Relaxed point defects in BeZn3Te4 (Pmn21)

Each is one defect in a periodic cell, named by the atoms that it adds and removes. Nearby atoms may have rearranged, and its site needn't be the most stable one. Unless it was free, the lattice is the bulk crystal's, which may come from another functional.

One interstitial H atom (Be6HTe24Zn18, charge +1), loosely relaxed in r2SCAN+rVV10:
49
Lattice="0 7.2825 -6.94 8.4094 0 -6.94 -8.4094 -7.2825 -6.94" pbc="T T T"
Te 0.019 -1.316 -18.399
Te 2.22 2.308 -18.219
Zn 0.016 1.108 -17.391
Te -4.199 1.238 -14.906
Te 4.225 1.25 -14.922
Te 0.011 -6.243 -14.727
Te -1.996 -2.396 -14.727
Te 1.985 -2.394 -14.729
Te -0.024 1.033 -14.749
Zn -2.055 -4.859 -13.873
Zn -4.193 -1.186 -13.901
Be -0.018 -1.244 -13.915
Zn -2.1 2.398 -13.886
Zn 2.09 2.255 -13.849
Te -0.027 -1.279 -11.461
Te -4.211 -1.105 -11.271
Te -2.185 2.342 -11.257
Te -2.18 -4.939 -11.249
Te 4.2 -1.111 -11.239
Te 2.229 2.326 -11.248
Te 6.232 2.331 -11.245
Te 4.229 6.175 -11.212
Zn 2.095 -2.474 -10.574
Be -4.167 -6.078 -10.412
Zn -6.283 -2.455 -10.415
Zn -2.13 -2.442 -10.425
Zn 0.013 1.14 -10.434
Be -4.175 1.186 -10.446
Be 4.244 1.183 -10.441
Zn 2.095 4.814 -10.447
Zn 6.339 4.819 -10.403
Te 4.207 1.303 -7.986
Te 1.696 -2.564 -7.902
Te -2.065 -2.393 -7.787
Te 0.008 1.056 -7.795
Te -1.912 4.849 -7.821
Te 2.04 4.872 -7.813
H 3.04 -1.706 -7.333
Zn -6.315 -4.88 -6.965
Be 0.061 6.032 -6.974
Zn -4.26 -1.166 -6.95
Be -0.133 -1.2 -6.943
Zn -2.087 2.38 -6.914
Zn 2.074 2.408 -6.909
Zn 4.76 -0.876 -6.771
Te 0.001 -1.283 -4.511
Te 2.232 2.335 -4.302
Zn -2.109 -2.451 -3.513
Zn 0.034 1.14 -3.477

One interstitial H atom (Be6HTe24Zn18, charge -1), loosely relaxed in r2SCAN+rVV10:
49
Lattice="0 7.2825 -6.94 8.4094 0 -6.94 -8.4094 -7.2825 -6.94" pbc="T T T"
Te -0.039 -1.325 -18.369
Zn 0.012 1.115 -17.374
Te -4.197 1.188 -14.894
Te 4.196 1.304 -14.938
Te 1.95 -2.565 -14.826
Te -0.044 -6.259 -14.706
Te -1.98 -2.36 -14.689
Te 0.006 1.137 -14.741
Te 6.371 4.87 -14.694
Zn -2.125 -4.801 -13.907
Zn -4.194 -1.275 -13.934
Zn -2.114 2.47 -13.907
Zn 2.077 2.491 -13.913
Zn 3.641 -0.926 -13.699
Be 0.953 -0.759 -13.537
H 2.13 -0.151 -13.052
Te -0.001 -1.332 -11.378
Te -4.201 -1.119 -11.28
Te -2.179 2.305 -11.256
Te 2.214 2.332 -11.257
Te -2.202 -4.954 -11.25
Te 2.212 -4.938 -11.246
Te 4.251 -1.155 -11.168
Te 6.202 2.313 -11.228
Te 4.2 6.159 -11.238
Zn -6.289 -2.456 -10.492
Be -4.191 1.175 -10.45
Be -4.186 -6.11 -10.408
Zn 0.028 1.096 -10.4
Be 4.21 1.159 -10.404
Zn 2.116 4.808 -10.394
Zn -2.142 -2.484 -10.333
Zn 2.117 -2.436 -10.349
Zn 6.256 4.792 -10.316
Te 4.196 1.25 -7.951
Te -0.023 1.048 -7.757
Te 1.951 4.872 -7.766
Te -2.123 -2.324 -7.726
Te 1.99 -2.321 -7.741
Be -0.077 -1.262 -6.962
Zn -6.32 -4.985 -6.922
Zn 4.192 -1.154 -6.926
Zn -2.106 2.385 -6.909
Zn 2.07 2.387 -6.932
Be -0.049 6.024 -6.94
Te 0.005 -1.315 -4.488
Te 2.208 2.307 -4.309
Zn 0.001 1.109 -3.463
Zn -2.066 -2.508 -3.442

One interstitial H atom (Be12HTe48Zn36, atomic moments summing to 0.6 μB), relaxed in r2SCAN+rVV10:
97
Lattice="8.4094 7.2825 -6.94 -8.4094 7.2825 -6.94 0 14.5649 6.94" pbc="T T T"
Te -0.018 13.299 -11.419
Zn -2.134 12.141 -10.385
Zn 2.102 12.156 -10.397
Zn -0.01 15.717 -10.394
Te -4.213 8.521 -7.969
Te 4.198 15.84 -7.966
Te 1.509 19.187 -7.967
Te 4.21 8.55 -7.931
Te -4.225 15.798 -7.949
Te 0.002 8.365 -7.766
Te -2.05 12.157 -7.757
Te 1.991 12.189 -7.768
Te -0.061 15.557 -7.771
Te -2.134 19.471 -7.763
Te -0.007 22.903 -7.771
Zn -6.324 9.681 -6.954
Be -0.147 20.613 -6.952
Zn -2.111 9.674 -6.92
Zn 2.095 9.707 -6.916
Zn 6.318 9.713 -6.913
Be -0.042 13.282 -6.94
Zn -4.232 13.389 -6.894
Zn 4.185 13.417 -6.941
Zn 2.04 16.857 -6.908
Zn -2.115 16.971 -6.927
Be -0.004 27.898 -6.931
Te 0.004 6.038 -4.493
Te -0.02 13.302 -4.487
Te -0.009 20.595 -4.51
Te -4.21 6.211 -4.303
Te 4.197 6.216 -4.303
Te -6.224 9.62 -4.333
Te -2.206 9.661 -4.292
Te 2.199 9.666 -4.289
Te 6.208 9.665 -4.286
Te 4.187 13.508 -4.312
Te -6.211 16.946 -4.292
Te -2.197 16.946 -4.298
Te 2.194 16.948 -4.294
Te 6.209 16.949 -4.288
Te -4.211 20.778 -4.29
Te -2.195 24.219 -4.295
Te 2.205 24.225 -4.283
Te -4.234 13.489 -4.249
Te 4.248 20.811 -4.24
Zn -6.366 12.122 -3.572
Zn -2.108 4.878 -3.469
Zn 2.109 4.875 -3.453
Be -4.209 8.512 -3.482
Zn -0.002 8.454 -3.466
Be 4.202 8.511 -3.467
Zn 2.102 12.16 -3.465
Zn 6.268 12.157 -3.455
Zn -0.001 15.725 -3.457
Be -4.202 15.81 -3.463
Be 4.202 15.802 -3.473
Zn -2.111 19.44 -3.456
Zn 2.118 19.451 -3.497
Zn 0.003 23.008 -3.458
Be -4.204 23.077 -3.478
Zn -2.123 12.152 -3.439
Zn -6.293 19.431 -3.432
Zn 6.323 19.435 -3.428
Be 4.221 23.103 -3.439
Te 4.198 15.833 -1.019
Te -4.165 15.902 -1.017
Te 2.009 19.48 -0.854
Te -0.017 1.064 -0.83
Te -2.03 4.914 -0.841
Te 1.985 4.9 -0.828
Te -0.019 8.361 -0.839
Te -1.902 12.19 -0.822
Te 2.005 12.174 -0.838
Te 0.012 15.646 -0.827
Te -6.413 19.456 -0.808
Te -1.991 19.501 -0.83
Te 6.407 19.465 -0.806
H -5.226 12.736 -0.416
Be -0.029 6.061 -0.032
Zn -2.1 9.709 0.028
Zn 2.083 9.69 0.019
Be 0.057 13.343 0.003
Zn 4.131 13.422 0.022
Zn -6.316 16.96 0.033
Zn -2.056 17.027 0.026
Zn 2.099 17.004 0.017
Zn 6.317 16.974 0.017
Be 0.014 20.634 -0.009
Zn -4.21 20.673 0.008
Zn 4.203 20.681 0.003
Zn -3.909 13.564 0.104
Te -0.057 6.048 2.41
Te 0.015 13.311 2.459
Te 2.202 16.951 2.644
Te -2.184 16.951 2.652
Zn -0.002 8.448 3.478
Zn 0.011 15.728 3.481
